Relaxed structures from a DFT study of interstitial O in amorphous In-Ga-Zn oxide (In:Ga:Zn = 2:1:2)

They can include metastable forms and reference structures, such as a clean host or a free molecule. Learned potentials proposed many of the starting structures, and made any amorphous part.

A periodic cell (Ga14In28O91Zn28), relaxed in r2SCAN:
161
Lattice="12.712 0 0 0 12.712 0 0 0 12.712" pbc="T T T"
In 8.972 5.618 0.347
In 0.476 11.898 0.293
O 7.942 7.43 0.431
O 7.929 1.914 0.556
O 10.26 0.459 0.709
O 9.995 3.549 0.738
O 0.39 5.577 0.677
Zn 11.85 3.87 0.756
Zn 3.631 6.363 0.85
In 1.274 8.812 0.948
O 9.691 9.822 0.946
O 7.38 11.748 0.972
O 5.2 2.05 1.089
Zn 6.121 8.268 1.295
O 5.373 6.489 1.511
Zn 3.76 11.125 1.452
O 2.744 4.75 1.626
O 10.459 6.605 1.6
Ga 10.667 8.448 1.61
O 0.133 0.625 1.738
Zn 6.454 0.571 1.731
O 7.412 4.501 1.709
O 1.829 10.821 1.777
Zn 3.799 3.141 2.002
O 4.493 9.461 2.146
Zn 8.293 10.448 2.162
In 8.74 2.926 2.383
O 12.618 3.486 2.549
O 12.233 9.138 2.508
In 11.026 0.133 2.607
O 1.795 7.466 2.558
Ga 0.957 1.961 2.73
O 4.938 12.114 2.717
O 2.726 1.766 2.809
In 1.077 5.354 2.802
Ga 6.193 5.49 2.77
O 6.957 9.26 2.849
O 9.53 11.548 3.232
O 7.251 1.616 3.313
O 5.108 4.021 3.383
Ga 5.647 10.521 3.539
Zn 10.465 6.268 3.569
In 3.439 8.431 3.606
O 9.86 8.447 3.559
Zn 1.282 10.796 3.591
O 9.989 1.573 3.72
O 9.677 4.385 3.668
Zn 3.708 0.465 3.816
Ga 0.266 8.049 3.817
O 12.387 6.348 3.973
O 7.225 6.273 4.138
Zn 8.026 8.167 4.081
O 12.254 11.638 4.124
O 4.516 6.83 4.218
Ga 5.951 2.578 4.266
O 2.101 4.493 4.407
O 0.258 1.708 4.469
In 10.67 10.174 4.49
In 8.408 0.167 4.575
In 11.131 3.129 4.582
O 1.629 9.104 4.582
O 6.91 11.405 4.635
Zn 3.841 5.059 4.689
O 2.285 12.119 4.847
O 4.443 9.879 4.853
O 4.819 1.408 5.074
Ga 0.588 0.085 5.239
In 8.378 4.936 5.419
Zn 1.47 3.328 5.644
O 6.868 3.457 5.558
O 11.945 8.737 5.61
O 10.102 6.208 5.676
In 5.855 7.074 5.798
O 7.413 8.607 5.892
O 9.544 11.279 5.894
O 12.296 3.655 6.209
O 9.631 3.422 6.283
In 3.536 11.065 6.312
O 7.767 0.681 6.522
O 4.573 5.316 6.452
Zn 1.092 8.647 6.466
In 7.365 10.64 6.539
Zn 5.823 0.716 6.602
Ga 10.829 7.62 6.593
O 12.576 12.682 6.884
O 1.766 2.157 7.073
O 7.391 5.751 7.149
Zn 10.547 12.319 7.101
O 5.415 11.541 7.179
In 5.901 3.975 7.346
O 1.957 10.173 7.289
Zn 8.711 2.136 7.447
In 10.822 4.756 7.385
O 1.897 7.366 7.627
O 5.474 7.877 7.666
O 9.601 8.446 7.652
In 12.483 2.118 7.827
Zn 7.589 7.711 7.837
O 4.918 2.063 7.876
O 11.697 6.635 7.927
O 10.461 1.34 8.047
Ga 3.131 1.596 8.141
O 2.94 12.465 8.14
In 3.976 6.516 8.193
O 8.14 10.598 8.487
In 0.852 11.626 8.474
O 7.423 3.025 8.657
In 0.796 5.829 8.686
O 10.958 11.323 8.741
O 2.66 4.946 8.803
Ga 9.838 9.856 8.826
O 12.293 3.979 8.897
Zn 2.28 9.008 8.992
Zn 4.658 11.655 9.037
O 9.7 5.047 9.13
O 5.464 5.027 9.217
O 0.188 0.769 9.518
Zn 6.205 1.803 9.539
O 0.549 9.849 9.515
In 7.632 5.069 9.553
Zn 10.165 6.959 9.692
O 8.034 7.237 9.739
O 2.893 2.16 9.895
O 3.443 7.661 9.88
Zn 7.667 11.859 9.869
In 10.821 0.374 10.002
O 3.684 10.278 9.963
O 5.948 12.69 10.016
In 3.899 4.019 10.217
O 10.515 8.878 10.286
Zn 10.994 4.093 10.449
O 0.456 6.654 10.601
O 8.96 0.252 10.924
In 1.145 1.904 11.038
O 10.697 2.271 11.012
Ga 12.153 9.666 11.031
O 5.306 2.652 11.124
Zn 2.253 6.858 11.132
Zn 4.281 8.756 11.191
O 7.942 10.476 11.274
Zn 2.736 11.153 11.305
In 7.773 8.436 11.405
O 10.578 5.806 11.509
O 7.732 4.635 11.594
O 11.521 11.402 11.654
O 1.927 0.122 11.816
O 0.257 3.573 11.842
O 3.141 5.219 11.752
O 1.162 10.153 12.03
Ga 12.12 6.56 12.136
In 4.038 1.21 12.168
O 5.834 9.06 12.172
Zn 6.204 11.02 12.304
Ga 9.556 1.862 12.383
O 4.388 11.85 12.447
In 9.397 11.495 12.451
O 2.912 7.925 12.649
O 12.061 8.356 12.618
O 2.551 2.581 12.657
In 6.548 3.366 12.71
Ga 1.816 4.31 12.703
